Relaxed structures from a DFT study of F on O's site in amorphous InGaZnO4 (cooled at 270 K/ps)

They can include metastable forms and reference structures, such as a clean host or a free molecule. Learned potentials proposed many of the starting structures, and made any amorphous part.

A periodic cell (FGa24In24O95Zn24, charge +1), relaxed in r2SCAN:
168
Lattice="12.9061 0 0 0 12.9061 0 0 0 12.9061" pbc="T T T"
O 2.552 7.229 0.07
O 3.785 10.081 0.084
Zn 2.703 3.113 0.207
Zn 5.524 2.841 0.302
O 4.208 4.227 0.308
Zn 6.734 7.452 0.544
O 4.122 1.513 0.58
O 6.281 12.229 0.618
Ga 10.657 10.348 0.682
O 10.012 4.177 0.804
O 11.332 12.022 0.893
O 7.332 2.687 1.022
O 12.094 6.035 1.019
In 1.231 5.955 1.14
Zn 10.4 2.265 1.255
O 8.918 10.51 1.291
In 7.943 4.636 1.427
O 11.53 8.949 1.43
O 1.54 10.077 1.433
O 4.962 7.199 1.508
In 3.213 8.58 1.579
Zn 0.749 2.178 1.759
O 1.714 4.019 1.877
O 9.447 0.773 2.107
O 8.108 7.512 2.206
O 3.975 12.164 2.192
Zn 7.659 1.274 2.372
O 11.943 1.65 2.359
Zn 10.982 5.207 2.351
Ga 4.079 1.208 2.455
Ga 8.255 9.327 2.491
In 1.93 11.867 2.582
Zn 5.95 11.863 2.594
Ga 11.083 12.86 2.586
O 2.108 1.107 2.73
O 1.516 7.505 2.735
O 6.54 10.022 2.81
In 0.107 9.126 2.916
O 6.532 5.159 3.114
Ga 5.08 6.367 3.148
O 5.882 0.828 3.231
O 4.202 2.961 3.161
O 9.133 4.972 3.223
O 12.737 11.511 3.159
Ga 2.762 4.094 3.45
O 3.762 8.861 3.602
Ga 7.853 6.524 3.791
Zn 5.903 3.446 3.889
O 12.13 4.838 3.874
O 3.508 5.764 3.858
O 11.707 7.7 3.915
O 9.384 9.764 3.926
O 7.707 2.501 4.007
Ga 5.507 9.152 4.06
O 6.164 7.434 4.288
O 10.587 12.447 4.511
Ga 9.014 3.649 4.612
O 1.738 3.307 4.722
O 2.115 12.135 4.726
O 7.516 12.226 4.691
Zn 1.942 1.365 4.79
In 2.467 7.64 4.823
Ga 10.285 8.408 4.811
Ga 12.369 6.306 4.922
Ga 9.139 11.334 4.93
O 9.077 7.063 5.043
O 0.884 9.239 5.049
O 10.496 2.743 5.138
In 12.536 3.163 5.059
In 12.784 12.163 5.128
Ga 6.798 1.143 5.162
O 5.361 10.272 5.524
O 0.099 1.216 5.678
O 5.781 2.78 5.751
O 1.096 6.309 5.811
Zn 10.101 1.047 5.874
O 8.379 4.621 6.055
O 5.417 0.084 6.192
In 3.504 12.043 6.224
O 11.021 9.247 6.298
Ga 6.688 11.451 6.281
O 8.132 1.284 6.526
O 11.341 6.235 6.472
O 8.44 10.634 6.513
Ga 12.861 9.601 6.606
O 2.724 1.124 6.701
Ga 9.516 5.955 6.659
O 3.452 7.902 6.71
Zn 4.409 2.013 6.762
Zn 6.657 4.043 6.967
O 12.854 11.407 7.025
O 0.227 3.695 7.093
O 5.76 5.695 7.221
Ga 1.275 5.196 7.293
In 4.779 9.37 7.35
O 10.218 12.808 7.466
O 8.806 7.351 7.642
In 9.551 9.355 7.845
O 2.955 4.822 7.866
Zn 7.037 6.839 7.935
O 3.181 10.761 7.858
In 1.21 1.834 8.025
O 6.035 10.934 7.967
Zn 12.075 7.082 8.078
Ga 8.691 0.661 8.169
O 0.395 8.834 8.248
In 4.179 6.502 8.275
O 10.027 4.885 8.47
O 4.383 2.429 8.642
Zn 11.841 3.971 8.638
O 12.159 1.831 8.729
O 5.662 8.098 8.699
In 11.937 12.56 8.658
Zn 2.233 9.174 8.815
O 7.058 3.531 8.857
O 0.334 5.742 8.866
Ga 8.864 3.645 9.184
O 10.828 8.025 9.168
O 7.26 0.147 9.252
O 9.402 1.923 9.303
O 10.932 10.754 9.284
O 1.344 0.011 9.373
Ga 3.424 3.805 9.385
O 2.853 7.501 9.577
O 8.383 9.632 9.564
Ga 6.115 11.622 9.636
Zn 3.014 11.906 9.569
In 5.925 1.684 9.695
Zn 9.569 6.641 9.741
O 1.834 2.974 9.774
O 7.603 6.449 9.899
In 12.217 9.318 10.144
O 4.512 5.035 10.285
O 4.7 12.726 10.336
Zn 10.99 1.891 10.461
In 6.917 8.376 10.496
In 1.395 6.532 10.622
O 2.643 10.17 10.561
Ga 9.602 10.492 10.6
O 11.632 3.771 10.79
In 6.657 4.802 10.787
O 11.776 0.116 10.878
O 6.003 10.366 10.946
O 8.752 4.032 11.041
Zn 0.597 3.544 11.215
Zn 4.234 9.223 11.254
In 0.848 0.439 11.396
O 6.372 2.669 11.421
O 0.12 7.927 11.408
O 10.245 6.358 11.578
O 5.234 7.647 11.591
F 0.276 10.7 11.615
O 8.877 11.825 11.573
O 10.663 9.566 11.848
Ga 10.341 4.574 11.896
O 1.528 5.019 11.996
Zn 8.182 2.324 12.09
O 9.982 1.798 12.27
Zn 10.36 12.836 12.337
In 4.261 6.078 12.45
O 7.699 8.74 12.435
Ga 1.982 10.469 12.424
O 2.223 12.315 12.537
O 1.046 2.158 12.617
In 11.405 7.59 12.726
In 7.399 10.771 12.676
O 6.831 5.544 12.83
In 4.328 12.354 12.835

A periodic cell (FGa24In24O95Zn24, charge +1), relaxed in HSE06:
168
Lattice="12.9061 0 0 0 12.9061 0 0 0 12.9061" pbc="T T T"
O 2.567 7.202 0.088
O 3.852 10.088 0.14
Zn 5.487 2.82 0.216
O 4.173 4.205 0.228
In 4.324 12.275 0.195
Zn 2.702 3.052 0.282
Zn 6.709 7.459 0.503
O 4.135 1.476 0.671
Ga 10.665 10.34 0.713
O 6.304 12.206 0.736
O 9.975 4.229 0.757
O 7.29 2.737 0.966
O 12.095 6.051 1.046
O 11.276 12.035 0.98
In 1.227 5.939 1.134
Zn 10.352 2.334 1.169
O 8.924 10.482 1.302
In 7.913 4.665 1.394
O 11.56 8.94 1.415
O 1.605 10.048 1.406
O 4.957 7.167 1.506
In 3.22 8.54 1.59
Zn 0.715 2.111 1.783
O 1.697 4.003 1.891
O 9.316 0.88 2.015
O 8.108 7.463 2.172
O 11.854 1.672 2.284
Zn 7.547 1.371 2.35
Zn 10.971 5.224 2.364
O 4.003 12.136 2.352
Ga 4.048 1.204 2.541
Ga 8.253 9.272 2.465
Ga 10.873 0.08 2.55
O 2.074 1.036 2.739
O 1.523 7.48 2.737
In 1.982 11.767 2.706
O 6.546 9.952 2.793
Zn 6.059 11.859 2.761
In 0.13 9.081 2.923
O 6.517 5.13 3.083
Ga 5.073 6.338 3.14
O 4.144 2.955 3.221
O 9.11 4.95 3.197
O 5.844 0.876 3.294
O 12.897 11.237 3.25
Ga 2.714 4.098 3.478
O 3.779 8.803 3.604
Ga 7.857 6.498 3.768
Zn 5.866 3.451 3.9
O 12.104 4.835 3.905
O 3.506 5.746 3.87
O 11.719 7.696 3.921
O 9.375 9.713 3.906
O 7.667 2.519 4.027
Ga 5.527 9.091 4.051
O 6.179 7.376 4.273
O 10.555 12.421 4.382
Ga 8.99 3.651 4.605
O 7.464 12.158 4.564
O 1.699 3.3 4.745
Zn 1.861 1.352 4.799
In 2.479 7.62 4.85
Ga 10.3 8.398 4.818
Ga 9.102 11.309 4.834
O 2.139 12.165 4.821
Ga 12.382 6.31 4.929
O 9.097 7.042 5.004
O 10.469 2.749 5.124
In 12.505 3.182 5.109
O 0.917 9.136 5.125
In 12.765 12.104 5.095
Ga 6.736 1.143 5.164
O 12.882 1.177 5.473
O 5.444 10.178 5.516
Zn 10.136 1.024 5.816
O 5.752 2.792 5.777
O 1.111 6.258 5.805
O 8.386 4.633 6.054
O 5.429 0.028 6.166
Ga 6.699 11.421 6.233
O 11.035 9.24 6.304
In 3.49 12.142 6.336
O 8.136 1.17 6.439
O 11.341 6.256 6.469
O 8.482 10.687 6.468
Ga 9.512 5.985 6.644
Ga 12.885 9.587 6.631
O 3.48 7.903 6.71
O 2.674 1.202 6.751
Zn 4.279 2.228 6.754
Zn 6.655 4.088 6.955
O 12.85 11.402 7.005
O 0.226 3.665 7.137
O 5.755 5.725 7.243
Ga 1.269 5.176 7.3
In 4.788 9.385 7.335
O 10.264 12.822 7.423
O 8.787 7.395 7.591
In 9.546 9.383 7.824
O 2.95 4.83 7.884
Zn 7.023 6.891 7.95
O 3.213 10.766 7.874
O 6.109 10.893 7.932
Ga 8.728 0.664 8.107
Zn 12.067 7.114 8.072
In 1.279 1.856 8.195
In 4.165 6.53 8.259
O 0.399 8.867 8.297
O 10.023 4.93 8.464
O 4.389 2.513 8.644
In 11.949 12.554 8.638
O 12.214 1.766 8.737
Zn 11.849 4.039 8.669
O 5.634 8.126 8.722
O 7.073 3.543 8.826
O 0.311 5.752 8.85
Zn 2.246 9.183 8.87
Ga 8.872 3.664 9.143
O 7.336 0.168 9.22
O 9.465 1.967 9.181
O 10.814 8.06 9.15
O 10.938 10.783 9.301
O 1.405 0.018 9.435
Ga 3.448 3.863 9.429
In 5.935 1.67 9.615
O 2.814 7.464 9.56
O 8.406 9.64 9.557
Ga 6.176 11.639 9.569
Zn 3.073 11.909 9.613
Zn 9.567 6.672 9.732
O 1.871 3.034 9.852
O 7.606 6.484 9.898
O 4.771 12.771 10.094
In 12.194 9.331 10.155
O 4.537 5.085 10.301
Zn 10.99 1.877 10.425
In 6.922 8.408 10.495
In 1.355 6.534 10.608
O 2.701 10.16 10.598
Ga 9.604 10.5 10.611
O 11.63 3.763 10.773
In 6.665 4.811 10.75
O 11.8 0.119 10.907
O 6.049 10.43 10.935
O 8.746 4.042 10.997
O 6.356 2.662 11.35
Zn 0.584 3.528 11.289
Zn 4.324 9.294 11.298
In 0.862 0.385 11.44
O 0.106 7.938 11.394
O 10.28 6.374 11.555
O 5.254 7.669 11.617
F 0.326 10.71 11.617
O 8.889 11.821 11.6
Ga 10.326 4.59 11.852
O 10.678 9.592 11.859
O 1.436 5.065 12.005
Zn 8.155 2.337 12.054
O 9.955 1.799 12.208
Zn 10.379 12.842 12.34
In 4.268 6.081 12.437
O 7.683 8.777 12.43
Ga 2.032 10.456 12.442
O 2.302 12.296 12.517
O 1.046 2.116 12.642
In 11.427 7.586 12.73
In 7.407 10.801 12.697
O 6.812 5.545 12.786

A periodic cell (FGa24In24O95Zn24, charge -1), relaxed in r2SCAN:
168
Lattice="12.9061 0 0 0 12.9061 0 0 0 12.9061" pbc="T T T"
O 4.137 4.299 0.118
O 2.526 7.295 0.145
O 3.904 10.106 0.187
Zn 2.762 3.03 0.315
Zn 5.523 3.006 0.259
Zn 6.478 7.367 0.5
O 4.199 1.574 0.626
O 10.023 4.325 0.631
Ga 10.672 10.411 0.692
O 6.322 12.23 0.734
O 12.128 6.1 0.93
O 11.249 12.118 0.945
O 7.296 2.825 1.024
Zn 10.407 2.442 1.075
In 1.25 6.007 1.186
O 11.595 8.993 1.347
In 7.988 4.757 1.43
O 8.945 10.465 1.365
O 1.676 10.011 1.528
O 4.998 7.255 1.713
In 3.301 8.544 1.658
Zn 0.727 2.192 1.809
O 9.295 1.01 1.877
O 1.738 4.059 1.896
O 11.844 1.786 2.247
O 4.003 12.2 2.248
Zn 11.024 5.277 2.268
Zn 7.533 1.377 2.365
O 8.162 7.573 2.379
Ga 10.817 0.174 2.478
Ga 4.085 1.232 2.494
O 2.105 1.126 2.721
Ga 8.304 9.38 2.671
In 2.001 11.819 2.703
Zn 5.944 11.895 2.702
O 1.518 7.441 2.794
In 0.148 9.118 2.923
O 6.571 10.079 2.964
O 4.216 3.026 3.128
O 9.216 5.005 3.164
O 6.592 5.178 3.212
O 0.008 11.276 3.237
O 5.862 0.879 3.275
Ga 5.131 6.372 3.29
Ga 2.769 4.125 3.495
O 3.761 8.876 3.695
O 12.153 4.882 3.816
Zn 5.92 3.415 3.91
Ga 7.866 6.582 3.92
O 11.664 7.748 3.905
O 3.551 5.755 3.971
O 7.737 2.491 4.093
O 9.423 9.915 4.082
Ga 5.504 9.165 4.153
O 10.562 12.535 4.217
O 6.173 7.457 4.455
Ga 8.998 3.747 4.555
Zn 1.921 1.344 4.812
O 1.767 3.324 4.774
O 2.182 12.202 4.78
Ga 12.349 6.352 4.887
In 2.484 7.59 4.863
Ga 10.296 8.503 4.873
O 7.527 12.329 4.889
In 12.545 3.225 5.043
O 0.95 9.105 5.034
O 9.113 7.132 5.141
In 12.549 12.202 5.052
O 10.479 2.92 5.196
Ga 9.223 11.52 5.217
O 0.033 1.247 5.397
Ga 6.877 1.191 5.371
O 5.267 10.307 5.602
O 1.087 6.204 5.749
O 5.745 2.77 5.782
Zn 10.009 1.307 5.944
O 8.264 4.766 5.915
O 5.361 0.099 6.323
In 3.433 12.032 6.349
O 11.079 9.277 6.37
Ga 6.608 11.444 6.355
O 11.351 6.238 6.463
O 8.249 10.459 6.514
Ga 0.079 9.607 6.553
Ga 9.519 5.933 6.696
O 3.476 7.86 6.744
O 10.043 12.506 6.712
O 2.642 1.125 6.779
O 8.106 1.377 6.8
Zn 4.375 1.948 6.788
Zn 6.654 4.062 6.937
O 0.048 11.41 6.904
O 0.155 3.601 7.168
Ga 1.226 5.117 7.228
O 5.784 5.707 7.26
In 4.739 9.358 7.426
O 2.911 4.804 7.824
O 8.88 7.325 7.768
In 9.482 9.473 7.87
Zn 7.059 6.852 7.992
Zn 12.015 7.325 7.958
O 3.166 10.748 7.998
In 1.136 1.708 8.133
O 0.557 8.713 8.091
O 6 10.901 8.069
Ga 8.899 0.201 8.195
O 9.946 4.675 8.218
In 4.153 6.471 8.27
O 12.089 1.248 8.495
Zn 11.789 4.246 8.599
O 4.392 2.344 8.677
O 0.193 5.807 8.709
O 7.057 3.49 8.809
O 5.621 8.062 8.757
In 12.137 12.109 8.858
Ga 8.882 3.411 9.018
Zn 2.212 9.16 8.967
O 9.903 11.518 9.032
O 10.903 8.362 9.142
O 9.5 1.705 9.152
O 7.297 0.051 9.274
Ga 3.399 3.738 9.3
O 1.487 0.051 9.608
In 6.058 1.672 9.612
O 1.77 3.017 9.718
O 2.838 7.41 9.683
O 8.445 9.334 9.744
Ga 6.107 11.611 9.735
Zn 3.071 11.893 9.733
Zn 9.485 7.099 9.789
O 7.58 6.472 9.948
O 4.521 4.987 10.146
In 12.32 9.692 10.16
Zn 11.093 1.782 10.265
In 1.091 6.605 10.417
O 4.748 12.72 10.485
O 11.697 3.733 10.621
In 6.803 8.33 10.595
Ga 9.424 10.625 10.607
O 2.622 10.143 10.703
O 8.797 3.977 10.849
In 6.717 4.774 10.761
O 11.798 0.122 11.042
O 5.995 10.326 11.018
Zn 0.659 3.556 11.246
O 0.084 8.105 11.316
O 6.392 2.669 11.387
O 10.402 6.394 11.367
Zn 4.23 9.222 11.38
In 0.839 0.349 11.606
Ga 10.339 4.589 11.683
O 5.125 7.56 11.681
O 8.72 11.849 11.735
O 1.578 5.17 11.818
O 10.641 9.758 11.788
In 3.788 6.003 11.962
O 9.993 1.881 12.134
Zn 8.18 2.367 12.114
F 0.304 10.814 12.084
Zn 10.258 12.901 12.338
In 11.423 7.676 12.637
O 7.576 8.662 12.553
Ga 2.068 10.478 12.6
O 1.063 2.207 12.657
O 2.325 12.336 12.681
O 6.936 5.536 12.778
In 7.357 10.684 12.841
In 4.415 12.407 12.871

A periodic cell (FGa24In24O95Zn24, charge -1), relaxed in HSE06:
168
Lattice="12.9061 0 0 0 12.9061 0 0 0 12.9061" pbc="T T T"
O 4.141 4.311 0.118
Zn 5.522 3.011 0.24
O 2.531 7.272 0.181
O 3.887 10.089 0.196
Zn 2.773 3.039 0.341
Zn 6.454 7.351 0.479
O 4.206 1.577 0.624
O 10.023 4.323 0.615
Ga 10.662 10.379 0.688
O 6.305 12.194 0.71
O 12.151 6.089 0.932
Zn 10.4 2.434 1.04
O 7.294 2.842 1.021
O 11.216 12.087 0.952
In 1.26 6.013 1.225
O 11.618 8.981 1.337
In 7.992 4.761 1.424
O 8.937 10.421 1.353
O 1.689 10.03 1.561
O 4.998 7.269 1.724
In 3.298 8.546 1.668
Zn 0.722 2.164 1.801
O 9.275 1.018 1.858
O 1.741 4.066 1.902
O 11.831 1.763 2.195
O 3.988 12.202 2.218
Zn 11.033 5.265 2.269
Zn 7.526 1.401 2.373
O 8.161 7.57 2.388
Ga 10.785 0.177 2.453
Ga 4.08 1.226 2.487
O 2.104 1.112 2.705
Ga 8.286 9.374 2.678
Zn 5.919 11.883 2.675
O 1.513 7.451 2.805
In 2.013 11.809 2.76
In 0.155 9.126 2.936
O 6.562 10.074 2.975
O 4.205 3.012 3.138
O 9.212 4.987 3.144
O 6.59 5.177 3.213
O 5.854 0.869 3.26
Ga 5.128 6.37 3.287
O 0.04 11.259 3.309
Ga 2.766 4.115 3.503
O 3.765 8.858 3.7
O 12.147 4.882 3.836
Zn 5.91 3.413 3.916
Ga 7.855 6.585 3.919
O 11.669 7.761 3.913
O 3.549 5.75 3.96
O 7.731 2.486 4.11
O 9.387 9.901 4.101
Ga 5.503 9.155 4.161
O 10.521 12.498 4.171
Ga 8.991 3.754 4.547
O 6.171 7.449 4.453
Zn 1.908 1.332 4.811
O 1.755 3.317 4.771
O 2.288 12.237 4.784
Ga 12.352 6.361 4.889
In 2.486 7.591 4.871
Ga 10.288 8.497 4.872
O 7.51 12.333 4.909
O 0.954 9.083 5.042
In 12.541 3.231 5.063
O 9.116 7.116 5.129
In 12.439 12.22 5.068
O 10.472 2.927 5.186
Ga 9.199 11.524 5.217
O 0.01 1.244 5.303
Ga 6.859 1.188 5.386
O 5.295 10.281 5.616
O 1.091 6.199 5.746
O 5.741 2.768 5.789
O 8.273 4.763 5.916
Zn 9.945 1.356 5.984
O 5.353 0.101 6.338
O 11.074 9.276 6.362
Ga 6.601 11.442 6.364
In 3.433 12.064 6.399
O 11.351 6.251 6.459
Ga 0.076 9.616 6.54
O 8.255 10.481 6.542
Ga 9.523 5.934 6.696
O 3.498 7.866 6.731
O 10.044 12.526 6.685
O 2.628 1.141 6.808
O 8.082 1.359 6.82
Zn 4.37 1.955 6.806
Zn 6.657 4.068 6.937
O 0.029 11.417 6.878
O 0.162 3.597 7.173
Ga 1.23 5.114 7.224
O 5.787 5.707 7.282
In 4.739 9.369 7.428
O 2.911 4.819 7.836
O 8.882 7.325 7.76
Zn 12.02 7.341 7.95
In 9.484 9.466 7.862
Zn 7.059 6.863 8.005
O 3.179 10.755 8.004
O 0.555 8.731 8.077
O 5.99 10.917 8.075
Ga 8.908 0.183 8.205
In 1.158 1.712 8.179
O 9.953 4.662 8.202
In 4.154 6.484 8.252
O 12.126 1.216 8.499
Zn 11.794 4.264 8.6
O 4.413 2.36 8.69
O 0.197 5.816 8.697
O 5.617 8.075 8.747
O 7.074 3.49 8.809
In 12.17 12.093 8.871
Ga 8.892 3.412 9.017
Zn 2.203 9.175 8.966
O 9.899 11.511 9.023
O 9.528 1.712 9.112
O 10.906 8.38 9.132
O 7.302 0.064 9.29
Ga 3.417 3.755 9.303
O 1.513 0.064 9.623
In 6.077 1.686 9.608
O 2.837 7.417 9.649
O 1.794 3.025 9.723
O 8.46 9.3 9.747
Ga 6.105 11.626 9.737
Zn 9.473 7.155 9.821
Zn 3.078 11.882 9.772
O 7.573 6.485 9.958
O 4.53 4.994 10.155
In 12.311 9.691 10.168
Zn 11.095 1.775 10.263
In 1.108 6.612 10.386
O 4.758 12.725 10.495
O 11.702 3.738 10.624
In 6.782 8.335 10.588
Ga 9.432 10.603 10.594
O 2.618 10.135 10.708
O 8.805 3.985 10.839
In 6.724 4.785 10.755
O 5.997 10.325 11.001
O 11.828 0.137 11.058
Zn 0.673 3.576 11.245
O 0.079 8.086 11.282
O 6.397 2.688 11.371
O 10.404 6.409 11.384
Zn 4.23 9.228 11.391
In 0.861 0.379 11.599
Ga 10.34 4.604 11.673
O 5.106 7.548 11.667
O 8.733 11.814 11.73
O 1.602 5.191 11.775
O 10.645 9.742 11.78
In 3.775 5.997 11.964
O 9.976 1.858 12.11
Zn 8.178 2.385 12.119
F 0.308 10.771 12.116
Zn 10.269 12.885 12.328
O 7.539 8.661 12.537
O 1.079 2.218 12.649
In 11.466 7.66 12.639
Ga 2.07 10.486 12.619
O 2.343 12.335 12.624
O 6.948 5.526 12.773
In 7.362 10.672 12.827
In 4.41 12.418 12.871
